Relaxed surfaces of KLaNi4P4 (P4/nmm)

Miller indices refer to the conventional cell with roughly a = 3.9 Å, c = 22.9 Å. A slab's termination, or an adsorbate's site, needn't be the most stable one. Unless it was free, the lattice is the bulk crystal's, which may come from another functional.

A (001) slab (4 K, 4 La, 16 Ni and 16 P atoms), relaxed in r2SCAN with the first 22 atoms held:
40
Lattice="5.4704 0 0 0 5.4704 0 0 0 38.7812" pbc="T T F"
La 4.103 0 13.616
La 1.368 2.735 13.616
P 1.368 0 15.165
P 4.103 2.735 15.165
Ni 0 1.368 16.287
Ni 2.735 1.368 16.287
Ni 0 4.103 16.287
Ni 2.735 4.103 16.287
P 4.103 0 17.409
P 1.368 2.735 17.409
La 1.368 0 18.958
La 4.103 2.735 18.958
P 4.103 0 20.539
P 1.368 2.735 20.539
Ni 0 1.368 21.675
Ni 2.735 1.368 21.675
Ni 0 4.103 21.675
Ni 2.735 4.103 21.675
P 1.368 0 22.751
P 4.103 2.735 22.751
K 4.103 0 24.754
K 1.368 2.735 24.754
K 1.368 0 8.126
P 4.103 0 9.811
P 1.368 2.735 9.811
Ni 2.738 1.37 10.899
Ni 5.468 1.37 10.899
Ni 2.738 4.1 10.899
Ni 5.468 4.1 10.899
P 1.368 0 12.025
P 4.103 2.735 12.039
P 1.368 0 26.794
P 4.103 2.735 26.824
Ni 0.007 1.361 27.862
Ni 2.729 1.361 27.862
Ni 0.007 4.109 27.862
Ni 2.729 4.109 27.862
P 4.103 0 28.934
P 1.368 2.735 28.934
K 4.103 2.735 30.621

A (001) slab (2 K, 2 La, 8 Ni and 8 P atoms), relaxed in r2SCAN with the first 10 atoms held:
20
Lattice="3.8682 0 0 0 3.8682 0 0 0 36.7427" pbc="T T F"
La 2.901 2.901 13.616
P 0.967 0.967 15.165
Ni 2.901 0.967 16.287
Ni 0.967 2.901 16.287
P 2.901 2.901 17.409
La 0.967 0.967 18.958
P 2.901 2.901 20.539
Ni 2.901 0.967 21.675
Ni 0.967 2.901 21.675
P 0.967 0.967 22.751
K 0.967 0.967 8.106
P 2.901 2.901 9.793
Ni 2.901 0.967 10.92
Ni 0.967 2.901 10.92
P 0.967 0.967 12.059
K 2.901 2.901 24.767
P 0.967 0.967 26.817
Ni 2.901 0.967 27.888
Ni 0.967 2.901 27.888
P 2.901 2.901 28.926
